Relaxed structures from a DFT study of an O vacancy near the interface of amorphous Al2O3 on amorphous InGaZn4O7

They can include metastable forms and reference structures, such as a clean host or a free molecule. Learned potentials proposed many of the starting structures, and made any amorphous part.

A reaction's end (Al52Ga11H2In11O154Zn44, charge +2), relaxed in r2SCAN:
274
Lattice="11 0 0 0 11 0 0 0 25.5228" pbc="T T T"
O 2.207 0.326 0.026
Al 3.649 1.356 0.056
Zn 3.603 4.401 0.052
Zn 0.579 1.33 0.206
O 5.557 3.917 0.169
O 8.582 7.749 0.179
Al 10.714 4.579 0.362
Zn 2.283 6.965 0.366
Zn 10.541 7.904 0.425
Zn 5.117 8.64 0.386
Ga 6.665 0.502 0.528
O 7.027 9.731 0.592
In 7.577 5.815 0.659
O 3.233 8.84 0.79
Zn 8.629 2.321 1.414
O 3.009 5.603 1.445
O 6.031 7.198 1.44
O 3.981 1.883 1.714
O 10.432 1.566 1.827
O 6.89 1.371 2.135
O 7.775 3.998 2.064
O 0.882 7.612 2.1
In 7.757 8.45 2.133
O 10.869 4.476 2.154
In 5.725 3.205 2.271
Zn 4.473 6.532 2.385
Zn 1.369 5.707 2.577
O 8.727 6.611 2.59
Zn 2.373 8.9 2.605
Zn 10.672 10.902 2.768
Ga 3.063 0.967 3.043
O 9.541 9.355 2.988
O 1.669 10.69 3.025
Zn 0.334 2.779 3.171
O 4.874 4.88 3.316
Zn 10.481 7.664 3.516
In 8.944 4.821 3.649
O 3.796 7.921 3.627
O 6.959 9.595 3.663
O 2.161 2.424 3.819
O 4.39 0 3.862
Zn 6.311 0.645 3.873
O 5.502 2.529 4.386
Zn 5.262 8.986 4.419
O 1.953 5.469 4.454
In 3.439 3.845 4.647
Ga 8.645 10.008 4.632
O 10.191 3.369 4.711
O 10.282 0.169 4.79
Zn 5.753 5.748 4.808
O 0.928 8.412 4.866
Zn 1.081 10.373 5.027
O 9.946 6.336 5.082
Zn 2.602 7.308 5.066
O 7.568 5.016 5.29
O 7.668 0.437 5.383
O 6.351 7.379 5.559
Zn 4.255 0.497 5.746
In 0.375 4.823 5.738
Zn 9.407 1.569 5.912
Ga 8.122 6.856 5.938
O 8.893 8.662 5.89
O 4.641 4.678 6.09
O 2.384 0.183 6.219
In 6.441 3.256 6.183
O 5.085 9.755 6.214
In 10.763 7.983 6.587
O 1.802 3.548 6.657
O 3.234 7.716 6.846
Zn 6.637 10.807 6.928
Zn 1.479 1.626 7.031
O 5.378 1.472 7.052
Zn 5.268 8.091 7.146
O 8.182 2.48 7.154
O 0.548 6.152 7.429
Zn 2.768 9.59 7.451
O 10.669 1.419 7.607
O 8.637 6.849 7.796
O 0.804 9.281 7.765
Zn 4.653 5.137 7.961
O 6.212 4.054 8.239
Zn 2.251 6.819 8.226
Zn 9.687 2.841 8.537
Ga 1.959 3.837 8.499
O 6.731 9.76 8.543
Zn 4.226 1.207 8.581
O 5.57 6.813 8.551
Zn 10.972 10.776 8.626
Zn 6.957 2.339 8.774
O 2.561 2.134 8.906
Zn 7.257 5.612 8.891
Zn 10.216 5.679 8.89
O 3.816 10.333 8.937
O 3.089 5.129 9.122
In 8.175 8.46 9.139
O 0.384 3.951 9.416
O 8.774 4.449 9.354
O 9.44 10.043 9.735
O 2.657 7.682 9.909
O 5.642 1.458 9.988
O 8.53 2.019 10.063
O 1.106 0.008 10.238
O 10.649 7.015 10.229
Zn 4.784 7.425 10.158
Zn 5.695 10.331 10.156
O 7.59 6.981 10.547
In 2.797 9.732 10.694
Ga 8.561 0.358 10.827
In 2.066 1.749 10.953
Ga 1.26 7.237 11.03
Ga 8.395 3.632 11.093
Zn 3.468 5.057 11.223
Zn 0.379 4.416 11.344
O 4.728 8.987 11.294
Ga 5.395 2.56 11.424
O 6.6 3.976 11.391
Zn 10.767 9.946 11.354
O 7.105 10.556 11.518
O 3.678 3.19 11.621
Zn 9.243 6.945 11.624
O 9.568 4.88 11.85
O 4.847 6.267 11.807
O 3.339 0.386 11.916
O 1.731 5.735 12.045
Zn 6.702 5.875 12.035
O 1.227 8.809 11.975
O 9.816 0.413 12.16
O 0.706 2.698 12.2
O 9.439 8.626 12.605
O 8.364 2.504 12.906
Zn 7.747 9.471 12.939
Zn 4.728 7.91 12.956
Ga 10.158 1.976 13.13
O 5.503 1.726 13.23
Al 3.988 0.529 13.503
O 7.911 6.204 13.608
Zn 0.07 8.615 13.635
Zn 9.579 5.25 13.774
Al 1.946 6.086 13.943
O 3.009 7.526 13.852
Ga 7.208 1.666 14.04
Zn 1.522 2.653 14.149
Zn 4.192 3.197 14.126
O 0.146 6.676 14.102
O 6.415 8.41 14.092
O 2.684 4.429 14.224
H 6.834 4.74 14.227
H 6.353 4.162 14.343
O 0.152 1.218 14.431
O 10.435 3.695 14.374
O 4.244 9.968 14.367
O 3.121 1.605 14.51
O 7.252 10.787 14.552
O 1.264 9.608 14.836
Al 7.584 7.309 14.969
Al 2.874 8.873 14.97
Al 5.83 9.796 15.259
Al 0.369 10.973 15.569
O 7.852 1.861 15.811
O 9.142 7.731 15.827
O 5.08 3.211 15.911
O 1.693 6.078 15.868
Al 0.037 6.782 15.944
O 4.272 5.63 16.004
O 9.709 10.356 15.976
Al 8.16 0.153 16.097
Al 10.698 3.753 16.085
Al 2.71 4.62 16.102
O 1.44 3.286 16.229
O 6.694 6.457 16.193
Al 5.86 4.861 16.351
O 5.405 0.157 16.537
O 10.123 5.401 16.572
O 3.235 8.358 16.608
O 6.596 8.979 16.671
Al 4.946 1.819 17.021
O 7.45 4.236 17.034
Al 9.745 8.919 17.016
O 0.909 0.559 17.055
O 0.356 8.184 17.069
O 9.839 2.893 17.284
Al 3.595 6.511 17.446
Al 1.663 2.012 17.486
Al 7.984 2.558 17.549
Al 8.687 5.338 17.639
O 7.758 0.054 17.814
O 3.368 1.583 17.838
Al 6.491 7.479 17.78
O 3.03 4.725 17.872
Al 1.942 8.629 17.862
Al 6.118 10.274 18.014
O 6.191 2.387 18.195
O 5.151 6.406 18.371
O 7.871 6.63 18.531
O 2.514 7.193 18.655
O 9.48 9.427 18.689
O 2.285 10.063 18.797
O 1.144 2.92 18.906
O 5.875 8.783 18.996
O 8.799 1.928 19.144
Al 10.246 3.055 19.141
Al 3.379 0.4 19.209
O 9.258 4.593 19.174
O 5.139 0.162 19.331
Al 8.975 0.161 19.295
Al 2.526 4.17 19.46
Al 5.785 3.099 19.742
O 3.975 3.118 20.072
O 6.523 4.694 20.074
O 1.18 5.281 20.073
Al 5.25 5.921 20.096
O 0.775 8.425 20.08
Al 10.042 8.519 20.083
Al 8.231 5.633 20.203
O 10.704 0.257 20.254
Al 2.069 6.95 20.352
Al 1.236 10.161 20.392
O 9.359 7.017 20.489
O 3.616 5.593 20.626
Al 5.03 8.659 20.571
O 7.77 10.779 20.578
O 2.487 0.454 20.758
Al 6.135 0.362 20.917
O 10.603 3.011 20.958
O 3.311 8.352 20.986
O 5.923 2.087 21.166
O 5.891 7.186 21.163
Al 0.626 4.354 21.441
Al 10.782 1.412 21.694
O 9.58 9.204 21.666
O 5.309 9.985 21.664
Al 4.247 2.656 21.847
O 2.254 3.745 22.052
O 8.414 5.561 22.057
O 1.858 6.636 22.145
Al 9.064 7.308 22.219
O 0.995 10.074 22.332
Al 8.427 10.47 22.25
O 9.259 1.121 22.527
Al 3.329 5.346 22.518
Al 2.389 0.324 22.564
O 3.991 1.154 22.762
O 4.754 4.104 22.803
Al 2.993 8.085 22.762
O 6.853 0.329 22.985
O 1.106 1.609 22.953
O 10.833 4.804 22.975
O 7.657 7.973 22.996
O 4.243 6.848 23.146
Al 6.004 7.242 23.085
O 10.472 7.499 23.296
O 7.588 3.384 23.399
Al 8.999 4.574 23.359
Al 10.654 9.323 23.375
Al 5.089 10.569 23.402
O 3.28 9.859 23.5
Al 7.923 1.662 23.555
Al 0.852 6.354 23.673
Al 1.685 3.262 23.792
O 8.994 9.952 23.915
Al 6.075 4.23 23.994
O 2.318 5.096 24.093
O 5.78 8.877 24.103
O 6.566 5.898 24.2
O 1.966 7.871 24.235
Al 7.728 8.895 24.571
O 3.073 2.744 24.759
Al 2.151 9.583 25.026
O 5.073 0.417 25.095
O 0.438 3.163 25.124
O 9.105 4.73 25.14
O 0.329 9.554 25.087
O 8.03 1.476 25.282
O 0.376 6.146 25.441

A reaction's end (Al52Ga11H2In11O154Zn44, charge +2), relaxed in HSE06:
274
Lattice="11 0 0 0 11 0 0 0 25.5228" pbc="T T T"
Al 3.636 1.346 0.033
Zn 3.594 4.395 0.038
O 8.562 7.74 0.149
Zn 0.57 1.347 0.169
O 5.55 3.912 0.156
Al 10.697 4.582 0.347
Zn 2.236 6.982 0.393
Zn 10.516 7.898 0.408
Zn 5.106 8.631 0.374
Ga 6.657 0.488 0.503
O 7.012 9.719 0.563
In 7.575 5.812 0.652
O 3.221 8.844 0.776
Zn 8.628 2.296 1.393
O 3.007 5.604 1.423
O 6.028 7.19 1.413
O 3.979 1.863 1.69
O 10.442 1.559 1.803
O 7.784 3.98 2.048
O 6.884 1.36 2.101
O 10.871 4.472 2.131
O 0.897 7.595 2.086
In 7.758 8.438 2.093
In 5.741 3.193 2.241
Zn 4.473 6.522 2.364
O 8.689 6.589 2.546
Zn 1.376 5.685 2.565
Zn 2.389 8.897 2.604
Zn 10.709 10.888 2.73
O 9.552 9.349 2.913
Ga 3.082 0.964 3.041
O 1.693 10.689 3.02
Zn 0.339 2.774 3.153
O 4.889 4.866 3.277
Zn 10.494 7.681 3.499
In 8.955 4.815 3.618
O 3.815 7.913 3.612
O 6.975 9.587 3.606
Zn 6.314 0.644 3.849
O 2.185 2.432 3.801
O 4.404 0.008 3.865
O 5.538 2.54 4.348
O 1.973 5.453 4.438
Zn 5.311 8.951 4.407
In 3.466 3.85 4.591
Ga 8.658 10.008 4.555
O 10.291 0.159 4.737
O 10.208 3.38 4.686
Zn 5.78 5.701 4.789
O 0.941 8.402 4.84
O 9.975 6.312 5.011
Zn 2.61 7.304 5.044
Zn 1.076 10.361 5.039
O 7.688 0.418 5.331
O 7.598 5.008 5.268
O 6.356 7.354 5.508
In 0.391 4.827 5.71
Zn 4.263 0.421 5.761
O 8.929 8.634 5.756
Zn 9.413 1.541 5.875
Ga 8.136 6.868 5.861
In 6.444 3.224 6.15
O 4.644 4.644 6.055
O 2.388 0.179 6.217
O 5.156 9.723 6.199
In 10.759 7.961 6.541
O 1.766 3.565 6.678
O 3.223 7.732 6.824
Zn 6.684 10.782 6.904
O 5.386 1.446 7.04
Zn 1.49 1.646 6.991
O 8.165 2.424 7.117
Zn 5.246 8.052 7.12
O 0.557 6.165 7.394
Zn 2.702 9.571 7.476
O 10.683 1.431 7.58
O 0.725 9.351 7.65
O 8.703 6.91 7.704
Zn 4.665 5.09 7.941
O 6.237 4.022 8.184
Zn 2.299 6.808 8.22
Zn 9.662 2.83 8.466
Ga 1.924 3.828 8.516
O 5.585 6.762 8.486
O 6.89 9.798 8.542
Zn 4.193 1.175 8.554
Zn 0.016 10.816 8.648
Zn 6.904 2.27 8.713
Zn 7.287 5.659 8.701
O 2.538 2.129 8.905
Zn 10.258 5.727 8.882
O 3.815 10.3 8.915
O 3.09 5.12 9.077
In 8.358 8.495 9.122
O 8.776 4.491 9.201
O 0.369 4.01 9.444
O 9.524 10.093 9.781
O 5.623 1.396 9.947
O 2.383 7.743 9.863
O 8.526 2.038 10.043
Zn 5.735 10.292 10.093
O 10.415 7.043 10.295
Zn 5.53 7.321 10.33
O 1.163 10.987 10.262
O 7.53 7.099 10.412
In 2.848 9.644 10.679
Ga 8.558 0.368 10.802
Ga 8.344 3.736 10.863
In 2.117 1.724 10.967
Ga 1.059 7.291 11.003
Zn 3.467 5.102 11.094
O 4.784 8.901 11.215
Ga 5.373 2.447 11.415
O 6.592 3.844 11.36
Zn 0.324 4.402 11.397
Zn 10.833 10.025 11.423
O 3.688 3.193 11.528
O 7.126 10.54 11.491
O 9.473 4.811 11.841
Zn 8.961 6.849 11.756
O 3.348 0.325 11.927
O 4.871 6.205 11.856
O 1.692 5.777 11.985
O 1.187 8.792 12.056
O 9.75 0.412 12.2
O 0.714 2.67 12.192
Zn 6.251 5.219 12.739
O 9.346 8.514 12.737
Zn 4.782 7.931 12.908
Zn 7.74 9.505 12.961
Ga 10.198 1.934 13.149
O 5.585 1.559 13.152
O 8.423 2.589 13.153
Al 4.029 0.575 13.492
O 7.806 6.058 13.645
Zn 10.992 8.55 13.706
Zn 9.029 4.61 13.765
Al 1.982 6.103 13.782
H 5.747 4.219 13.987
O 3.165 7.451 13.989
Ga 7.199 1.631 14.084
Zn 4.339 3.399 14.134
O 6.391 8.406 14.103
Zn 1.564 2.68 14.15
O 2.642 4.519 14.298
O 0.411 6.744 14.308
O 0.241 1.198 14.414
O 3.268 1.801 14.417
O 10.526 3.726 14.417
O 4.205 10.008 14.389
O 7.246 10.773 14.606
O 1.241 9.613 14.85
Al 7.567 7.267 14.946
Al 2.845 8.903 14.984
H 4.162 6.395 15.182
Al 5.792 9.816 15.263
Al 0.352 10.971 15.587
O 7.766 1.85 15.894
O 4.236 5.801 15.947
O 9.008 7.79 15.861
O 9.686 10.397 16.013
Al 10.738 3.81 16.126
Al 0.242 6.73 16.077
Al 8.11 0.145 16.168
O 4.766 3.438 16.222
Al 2.772 4.485 16.166
O 6.633 6.479 16.183
O 1.453 3.248 16.27
O 1.834 6.041 16.311
O 5.364 0.231 16.554
O 10.152 5.452 16.62
O 3.157 8.401 16.634
Al 5.785 4.98 16.687
O 6.435 8.996 16.694
Al 9.711 8.916 17.005
O 0.898 0.546 17.072
Al 4.89 1.874 17.108
O 7.43 4.277 17.068
O 0.334 8.205 17.112
O 9.821 2.958 17.286
Al 3.333 6.513 17.429
Al 1.63 1.99 17.546
Al 7.969 2.606 17.568
Al 8.696 5.373 17.653
Al 6.431 7.491 17.754
O 3.326 1.575 17.915
O 3.136 4.697 17.926
Al 1.904 8.694 17.914
O 7.694 10.97 17.863
Al 6.024 10.263 18.02
O 6.191 2.405 18.238
O 5.145 6.233 18.225
O 7.807 6.634 18.534
O 2.527 7.282 18.737
O 9.482 9.431 18.69
O 1.121 2.946 18.929
O 2.249 10.101 18.86
O 5.731 8.727 18.978
O 8.804 1.905 19.102
Al 10.224 3.07 19.146
O 9.225 4.603 19.191
Al 8.944 0.14 19.294
Al 3.356 0.413 19.282
O 5.114 0.154 19.367
Al 2.551 4.185 19.508
Al 5.777 3.087 19.79
Al 5.226 5.907 20.037
O 3.973 3.093 20.115
O 6.5 4.688 20.081
O 1.174 5.299 20.072
O 0.752 8.439 20.115
Al 10.022 8.53 20.085
Al 8.193 5.648 20.207
O 10.681 0.26 20.275
Al 2.031 6.974 20.392
Al 1.203 10.176 20.443
O 9.322 7.033 20.475
O 3.607 5.58 20.61
Al 4.975 8.645 20.588
O 7.758 10.77 20.59
O 2.455 0.468 20.811
Al 6.129 0.344 20.948
O 10.572 3.019 20.961
O 3.273 8.355 21.03
O 5.852 7.164 21.126
O 5.921 2.07 21.201
Al 0.606 4.36 21.432
Al 10.763 1.42 21.699
O 9.569 9.2 21.671
O 5.29 9.967 21.671
Al 4.243 2.635 21.879
O 2.232 3.752 22.035
O 8.402 5.57 22.049
O 1.85 6.619 22.157
Al 9.052 7.314 22.209
Al 8.424 10.467 22.255
O 0.964 10.094 22.364
O 9.241 1.119 22.529
Al 3.313 5.334 22.513
Al 2.361 0.329 22.607
O 3.975 1.139 22.789
O 4.735 4.091 22.814
Al 2.989 8.068 22.789
O 6.838 0.315 22.976
O 1.081 1.627 22.959
O 10.813 4.808 22.963
O 7.633 7.975 22.965
O 4.237 6.827 23.139
Al 5.993 7.224 23.065
O 10.46 7.493 23.284
O 7.578 3.386 23.387
Al 8.982 4.583 23.351
Al 10.637 9.314 23.382
Al 5.067 10.546 23.405
Al 7.899 1.663 23.537
O 3.264 9.843 23.504
Al 0.838 6.343 23.671
Al 1.668 3.277 23.783
O 8.978 9.94 23.912
Al 6.068 4.229 23.99
O 2.301 5.087 24.083
O 5.761 8.856 24.087
O 6.565 5.892 24.185
O 1.95 7.86 24.235
Al 7.703 8.883 24.549
O 3.046 2.739 24.756
Al 2.132 9.574 25.019
O 5.059 0.398 25.087
O 0.419 3.177 25.105
O 9.09 4.732 25.127
O 0.314 9.537 25.088
O 8.009 1.471 25.257
O 0.355 6.145 25.429
O 2.188 0.325 25.499

A reaction's end (Al52Ga11H2In11O154Zn44, charge +2), relaxed in HSE06:
274
Lattice="11 0 0 0 11 0 0 0 25.5228" pbc="T T T"
O 2.203 0.318 0.001
Al 3.646 1.343 0.036
Zn 3.605 4.393 0.036
Zn 0.58 1.336 0.184
O 5.555 3.902 0.153
O 8.579 7.75 0.166
Al 10.722 4.58 0.334
Zn 2.267 6.973 0.356
Zn 10.538 7.901 0.394
Zn 5.118 8.634 0.368
Ga 6.664 0.496 0.506
In 7.592 5.821 0.65
O 7.026 9.727 0.571
O 3.227 8.837 0.765
Zn 8.627 2.312 1.394
O 3.015 5.611 1.419
O 6.035 7.197 1.422
O 3.985 1.864 1.693
O 10.439 1.563 1.811
O 7.78 3.997 2.049
O 6.886 1.366 2.108
O 10.888 4.479 2.114
O 0.879 7.607 2.09
In 7.755 8.448 2.11
In 5.739 3.201 2.249
Zn 4.473 6.534 2.369
Zn 1.377 5.701 2.554
O 8.699 6.6 2.564
Zn 2.37 8.905 2.58
Zn 10.667 10.904 2.763
Ga 3.069 0.973 3.035
O 9.531 9.352 2.967
O 1.675 10.697 3.023
Zn 0.333 2.797 3.15
O 4.874 4.873 3.287
Zn 10.478 7.673 3.506
In 8.931 4.827 3.638
O 3.792 7.926 3.611
O 6.959 9.589 3.631
O 2.179 2.442 3.796
O 4.39 0.027 3.876
Zn 6.31 0.664 3.867
O 5.55 2.553 4.359
O 1.952 5.467 4.441
Zn 5.271 8.987 4.403
In 3.445 3.863 4.603
Ga 8.629 9.992 4.61
O 10.197 3.409 4.674
O 10.261 0.158 4.775
Zn 5.767 5.705 4.797
O 0.913 8.415 4.864
Zn 2.587 7.32 5.046
Zn 1.066 10.375 5.018
O 9.939 6.337 5.057
O 7.576 5.01 5.289
O 7.658 0.407 5.38
O 6.338 7.357 5.53
In 0.371 4.834 5.716
Zn 4.217 0.45 5.767
Zn 9.374 1.513 5.942
Ga 8.108 6.853 5.926
O 8.886 8.645 5.857
O 4.627 4.653 6.069
O 2.345 0.176 6.233
In 6.425 3.234 6.183
O 5.092 9.732 6.206
In 10.742 7.976 6.566
O 1.745 3.555 6.673
O 3.192 7.718 6.841
Zn 6.61 10.803 6.933
O 5.343 1.466 7.041
Zn 1.455 1.634 7.046
Zn 5.217 8.043 7.094
O 8.15 2.458 7.156
O 0.506 6.154 7.413
Zn 2.71 9.584 7.479
O 10.641 1.398 7.616
O 8.604 6.873 7.788
O 0.752 9.263 7.762
Zn 4.638 5.131 7.947
O 6.2 4.058 8.216
Zn 2.209 6.819 8.224
Zn 9.664 2.826 8.546
Ga 1.929 3.84 8.506
O 5.551 6.818 8.538
Zn 4.207 1.208 8.591
O 6.754 9.82 8.582
Zn 10.947 10.758 8.647
Zn 6.935 2.354 8.79
O 2.534 2.139 8.909
Zn 7.248 5.62 8.867
Zn 10.204 5.68 8.907
O 3.778 10.338 8.939
O 3.066 5.137 9.094
In 8.142 8.467 9.139
O 8.753 4.446 9.349
O 0.364 3.957 9.43
O 9.419 10.027 9.757
O 2.63 7.699 9.902
O 5.621 1.467 10
O 8.508 2.018 10.079
Zn 4.738 7.44 10.133
O 1.1 0.008 10.248
Zn 5.696 10.353 10.184
O 10.658 6.984 10.263
O 7.599 6.989 10.538
In 2.785 9.748 10.705
Ga 8.552 0.355 10.836
In 2.056 1.748 10.956
Ga 1.265 7.241 11.049
Ga 8.38 3.635 11.089
Zn 3.464 5.057 11.229
O 4.707 9.005 11.282
Ga 5.374 2.557 11.444
O 6.591 3.962 11.413
Zn 0.367 4.419 11.365
Zn 10.755 9.942 11.366
O 3.659 3.186 11.568
Zn 9.239 6.949 11.642
O 7.103 10.574 11.553
O 4.837 6.293 11.772
O 3.318 0.394 11.943
O 9.549 4.86 11.858
Zn 6.696 5.885 12.016
O 1.228 8.814 11.982
O 1.733 5.738 12.057
O 9.815 0.426 12.152
O 0.703 2.692 12.204
O 9.444 8.636 12.617
O 8.363 2.5 12.949
Zn 4.708 7.931 12.94
Zn 7.754 9.476 12.961
Ga 10.159 1.968 13.139
O 5.501 1.735 13.252
Al 3.982 0.544 13.521
O 7.891 6.199 13.598
Zn 0.079 8.603 13.647
H 5.821 4.64 13.812
Zn 9.503 5.19 13.791
O 3.004 7.526 13.868
H 5.252 5.091 14.03
Al 1.932 6.087 13.958
Ga 7.206 1.658 14.067
O 0.142 6.671 14.112
O 6.407 8.41 14.099
Zn 1.526 2.655 14.151
Zn 4.229 3.21 14.233
O 2.669 4.43 14.243
O 0.16 1.211 14.433
O 10.44 3.69 14.392
O 4.235 9.975 14.384
O 3.136 1.627 14.533
O 7.248 10.786 14.577
O 1.258 9.611 14.86
Al 7.568 7.283 14.962
Al 2.864 8.873 14.985
Al 5.827 9.791 15.266
Al 0.363 10.979 15.585
O 7.839 1.849 15.848
O 9.124 7.73 15.829
O 1.678 6.086 15.887
Al 0.02 6.782 15.941
O 5.119 3.236 15.992
O 4.245 5.634 16.002
O 9.701 10.362 15.997
Al 8.142 0.143 16.129
Al 10.701 3.762 16.096
Al 2.681 4.629 16.112
O 1.434 3.289 16.245
O 6.681 6.446 16.193
Al 5.815 4.896 16.511
O 5.409 0.154 16.553
O 10.113 5.405 16.577
O 3.219 8.348 16.619
O 6.577 8.967 16.677
Al 9.735 8.914 17.016
O 0.908 0.576 17.06
Al 4.97 1.815 17.061
O 7.437 4.242 17.083
O 0.342 8.175 17.076
O 9.831 2.924 17.297
Al 3.574 6.514 17.434
Al 1.673 2.016 17.496
Al 7.986 2.568 17.565
Al 8.698 5.324 17.66
O 7.745 0.01 17.839
Al 6.493 7.462 17.771
O 3.376 1.577 17.853
O 3.022 4.726 17.874
Al 1.924 8.616 17.875
Al 6.103 10.245 18.019
O 6.211 2.368 18.238
O 5.178 6.308 18.318
O 7.869 6.62 18.536
O 2.533 7.194 18.666
O 9.485 9.415 18.691
O 2.273 10.057 18.793
O 1.15 2.92 18.913
O 5.825 8.736 18.978
O 8.818 1.905 19.128
Al 10.251 3.047 19.143
Al 3.376 0.379 19.207
O 9.263 4.587 19.196
O 5.134 0.131 19.337
Al 8.972 0.141 19.296
Al 2.533 4.169 19.464
Al 5.793 3.092 19.768
O 3.986 3.124 20.076
O 6.529 4.685 20.089
O 1.189 5.275 20.074
Al 5.256 5.907 20.084
O 0.78 8.417 20.069
Al 10.048 8.513 20.082
Al 8.232 5.631 20.21
O 10.702 0.243 20.253
Al 2.079 6.939 20.354
Al 1.232 10.154 20.389
O 9.354 7.018 20.487
O 3.623 5.592 20.616
Al 5.02 8.647 20.572
O 7.768 10.767 20.578
O 2.485 0.441 20.75
Al 6.134 0.349 20.922
O 10.609 2.997 20.955
O 3.309 8.344 20.986
O 5.888 7.175 21.148
O 5.915 2.071 21.177
Al 0.632 4.339 21.433
Al 10.785 1.396 21.686
O 9.584 9.197 21.662
O 5.31 9.971 21.66
Al 4.236 2.651 21.85
O 2.264 3.733 22.038
O 8.418 5.562 22.056
O 1.867 6.624 22.137
Al 9.065 7.306 22.214
Al 8.431 10.464 22.245
O 0.991 10.075 22.322
O 9.26 1.112 22.519
Al 3.332 5.338 22.509
Al 2.387 0.317 22.554
O 3.984 1.145 22.756
O 4.755 4.095 22.802
Al 3.001 8.072 22.755
O 1.108 1.605 22.937
O 6.854 0.32 22.973
O 10.835 4.798 22.958
O 7.656 7.967 22.984
O 4.25 6.838 23.135
Al 6.008 7.231 23.075
O 10.477 7.492 23.28
O 7.596 3.381 23.39
Al 9.003 4.573 23.351
Al 10.656 9.314 23.358
Al 5.085 10.558 23.392
Al 7.921 1.657 23.537
O 3.279 9.85 23.483
Al 0.857 6.345 23.653
Al 1.688 3.259 23.777
O 8.995 9.942 23.903
Al 6.081 4.224 23.988
O 2.318 5.086 24.075
O 5.78 8.867 24.087
O 6.569 5.89 24.196
O 1.967 7.866 24.212
Al 7.724 8.891 24.556
O 3.062 2.734 24.754
Al 2.149 9.578 25
O 5.071 0.406 25.079
O 0.432 3.163 25.094
O 9.11 4.736 25.126
O 0.332 9.543 25.064
O 8.024 1.471 25.26
O 0.38 6.146 25.416
